Relaxed surfaces of Zr5C4TlSb (R3m)

Miller indices refer to the conventional cell with roughly a = 3.4 Å, c = 54.5 Å. A slab's termination, or an adsorbate's site, needn't be the most stable one. Unless it was free, the lattice is the bulk crystal's, which may come from another functional.

A (0001) slab (4 C, 1 Sb, 1 Tl and 5 Zr atoms), relaxed in r2SCAN with the first 5 atoms held:
11
Lattice="3.3789 0 0 -1.6894 2.9262 0 0 0 30.2305" pbc="T T F"
Zr 0 0 12.438
C 0 1.951 13.709
Zr 1.689 0.975 15.083
C 0 0 16.437
Zr 0 1.951 17.71
Sb 0 0 7.372
Zr 0 1.951 9.805
C 1.689 0.975 10.955
C 1.689 0.975 19.199
Zr 0 0 20.328
Tl 0 1.951 22.903

A (1 0 -1 10) slab (16 C, 4 Sb, 4 Tl and 20 Zr atoms), relaxed in r2SCAN with the first 20 atoms held:
44
Lattice="3.3789 0 0 0 20.606 0 0 0 24.6226" pbc="T T F"
Sb 0 10.238 10.305
C 0 14.212 10.384
Zr 1.689 15.973 10.545
C 0 17.554 10.803
Zr 1.689 19.226 11.011
C 0 0.275 11.23
Zr 1.689 1.858 11.486
C 0 3.637 11.638
Tl 0 7.665 11.688
Zr 1.689 5.084 11.967
Zr 0 14.107 12.655
Sb 1.689 11.623 12.883
C 1.689 15.597 12.962
Zr 0 17.358 13.123
C 1.689 18.939 13.38
Zr 0 0.005 13.589
C 1.689 1.66 13.807
Zr 0 3.243 14.064
C 1.689 5.022 14.215
Tl 1.689 9.05 14.265
Sb 1.689 8.923 7.436
Zr 0 11.395 7.614
C 1.689 12.845 7.829
Zr 0 14.619 8.122
C 1.689 16.193 8.239
Zr 0 17.857 8.558
C 1.689 19.524 8.688
Tl 1.689 6.259 8.802
Zr 0 0.469 8.988
C 1.689 2.245 9.106
Zr 0 3.637 9.358
Zr 1.689 12.719 10.122
Zr 0 6.505 14.534
Zr 1.689 15.569 15.252
C 0 17.023 15.48
Zr 1.689 18.74 15.609
Sb 0 13.178 15.808
C 0 20.317 15.913
Zr 1.689 1.351 16.046
C 0 3.026 16.376
Zr 1.689 4.568 16.47
C 0 6.375 16.831
Tl 0 10.386 16.909
Zr 1.689 7.728 17.041

A (10-17) slab (16 C, 4 Sb, 4 Tl and 20 Zr atoms), relaxed in r2SCAN with the first 15 atoms held:
44
Lattice="3.3789 0 0 -1.6894 19.3929 0 0 0 26.918" pbc="T T F"
Tl 0 5.79 11.267
C 0 15.709 11.704
Zr 1.689 17.338 12.134
C 0 18.949 12.57
Zr 0 1.091 13.035
Sb 1.689 9.554 12.978
Zr 0 12.045 13.082
C 1.689 2.834 13.421
C 1.689 13.482 13.584
Zr 0 4.224 13.94
Tl 1.689 6.82 14.006
Zr 0 15.206 13.978
C 1.689 16.739 14.443
Zr 0 18.368 14.873
C 0 0.586 15.309
Sb 1.689 7.785 7.03
Zr 0 10.183 7.598
C 1.689 11.537 8.108
Tl 1.689 4.865 8.252
Zr 0 13.215 8.677
C 1.689 14.736 9.013
Zr 0 16.314 9.539
C 1.689 17.945 9.882
Sb 0 8.485 9.998
Zr 1.689 0.051 10.377
Zr 1.689 11.011 10.359
C 0 1.775 10.725
C 0 12.477 10.833
Zr 1.689 3.136 11.135
Zr 1.689 14.159 11.308
Zr 1.689 2.146 15.709
Zr 1.689 13.16 15.863
C 0 3.811 16.143
Sb 0 10.763 16.135
C 0 14.572 16.272
Zr 1.689 16.244 16.623
Zr 1.689 5.297 16.679
Tl 0 7.957 16.885
C 0 17.767 17.124
Zr 1.689 19.369 17.47
C 1.689 1.57 18.004
Zr 0 3.068 18.303
C 1.689 4.763 18.973
Zr 0 6.034 19.294

A (10-17) slab (24 C, 6 Sb, 6 Tl and 30 Zr atoms), relaxed in r2SCAN with the first 15 atoms held:
66
Lattice="3.3789 0 0 -1.6894 19.3929 0 0 0 32.3957" pbc="T T F"
Tl 1.689 6.82 14.006
C 1.689 16.739 14.443
Zr 0 18.368 14.873
C 0 0.586 15.309
Sb 0 10.584 15.717
Zr 1.689 2.121 15.773
Zr 1.689 13.076 15.821
C 0 3.864 16.16
C 0 14.512 16.323
Zr 1.689 5.254 16.679
Tl 0 7.85 16.745
Zr 1.689 16.236 16.717
C 0 17.769 17.182
Zr 0 0.006 17.611
C 1.689 1.616 18.048
Sb 1.689 7.822 6.976
Zr 0 10.191 7.623
Tl 1.69 4.819 8.06
C 1.689 11.551 8.133
Zr 0 13.219 8.71
C 1.689 14.74 9.057
Zr 0 16.319 9.579
C 1.689 17.938 9.919
Sb -0.001 8.486 9.988
Zr 1.689 0.037 10.403
Zr 1.689 11.024 10.387
C 0 1.763 10.733
C 0 12.487 10.855
Tl 0 5.712 11.03
Zr 1.689 3.13 11.115
Zr 1.689 14.165 11.336
C 0 15.738 11.738
Zr 1.689 17.325 12.204
C 0 18.961 12.586
Sb 1.689 9.524 12.922
Zr 0 1.102 13.045
Zr 0 12.026 13.112
C 1.689 2.851 13.392
C 1.689 13.482 13.601
Zr 0 4.22 13.91
Zr 0 15.186 14.011
Zr 0 3.177 18.489
Sb 1.689 11.643 18.527
Zr 0 14.096 18.612
C 1.689 4.903 18.89
C 1.689 15.528 19.105
Zr 0 6.313 19.418
Zr 0 17.254 19.435
Tl 1.69 8.962 19.628
C 1.689 18.793 19.896
Zr 1.69 1.041 20.287
C 0 2.619 20.751
Zr 1.689 4.206 21.166
Zr 1.69 15.228 21.366
C 0 5.864 21.626
Sb 0 12.822 21.652
C 0 16.638 21.74
Zr 1.689 18.319 22.076
Zr 1.69 7.337 22.182
Tl 0.002 10.029 22.479
C 1.69 0.429 22.567
Zr 0 2.027 22.907
C 1.69 3.612 23.46
Zr 0 5.101 23.772
C 1.69 6.801 24.459
Zr 0 8.064 24.805

A (10-14) slab (16 C, 4 Sb, 4 Tl and 20 Zr atoms), relaxed in r2SCAN with the first 20 atoms held:
44
Lattice="3.3789 0 0 0 18.5658 0 0 0 28.999" pbc="T T F"
C 1.689 4.651 12.198
C 0 17.639 12.399
Sb 1.689 11.363 12.751
Zr 0 5.95 12.916
Zr 1.689 0.621 13.064
Zr 0 13.812 13.222
Tl 1.689 8.507 13.364
C 0 2.15 13.733
C 1.689 15.159 13.93
Zr 1.689 3.599 14.419
Zr 0 16.806 14.574
C 0 5.266 15.059
C 1.689 18.253 15.26
Sb 0 11.978 15.611
Zr 1.689 6.565 15.777
Zr 0 1.236 15.925
Zr 1.689 14.427 16.083
Tl 0 9.122 16.225
C 1.689 2.764 16.594
C 0 15.774 16.791
Zr 0 12.995 7.454
C 1.689 14.149 8.152
Zr 0 15.671 9.079
Sb 0 10.801 9.177
C 1.689 17.108 9.61
Tl 0 7.892 10.303
Zr 0 0.026 10.359
Zr 1.689 13.176 10.352
C 1.689 1.571 10.937
C 0 14.567 11.063
Zr 0 3.004 11.643
Zr 1.689 16.166 11.776
Zr 0 4.242 17.22
Zr 1.689 17.401 17.347
C 1.689 5.815 17.895
C 0 0.282 18.062
Zr 1.689 1.824 18.636
Sb 1.689 12.608 18.61
Zr 0 7.191 18.65
Tl 1.689 9.795 19.181
C 0 3.321 19.409
Zr 1.689 4.758 19.924
C 0 6.347 20.834
Zr 1.689 7.566 21.321

A (10-11) slab (16 C, 4 Sb, 4 Tl and 20 Zr atoms), relaxed in r2SCAN with the first 28 atoms held:
44
Lattice="3.3789 0 0 -1.6894 18.1774 0 0 0 30.993" pbc="T T F"
C 0 1.567 12.014
Zr 1.689 15.752 12.228
Sb 1.689 10.821 12.493
Tl 1.689 7.904 12.65
Zr 1.689 2.891 12.919
C 0 17.073 13.134
Zr 0 13.165 13.344
C 0 4.437 13.813
Zr 0 0.32 14.034
C 1.689 14.384 14.255
Zr 1.689 5.606 14.727
C 1.689 1.724 14.936
Zr 0 15.909 15.15
Sb 0 10.978 15.415
Tl 0 8.061 15.572
Zr 0 3.048 15.841
C 1.689 17.23 16.056
Zr 1.689 13.322 16.266
C 1.689 4.594 16.735
Zr 1.689 0.477 16.956
C 0 14.541 17.177
Zr 0 5.763 17.649
C 0 1.881 17.858
Zr 1.689 16.066 18.072
Sb 1.689 11.135 18.337
Tl 1.689 8.218 18.494
Zr 1.689 3.205 18.763
C 0 17.387 18.978
Zr 0 13.236 7.518
C 1.689 14.285 8.371
Sb 0 10.81 8.914
Zr 0 15.647 9.504
C 1.689 16.986 10.259
Zr 1.689 13.001 10.397
Zr 1.689 0.147 11.236
C 0 14.259 11.312
C 0 4.683 19.651
Zr 0 0.641 19.758
Zr 1.689 5.917 20.582
C 1.689 1.977 20.748
Zr 0 3.329 21.497
Tl 0 8.611 21.719
C 1.689 4.738 22.623
Zr 0 5.897 23.279
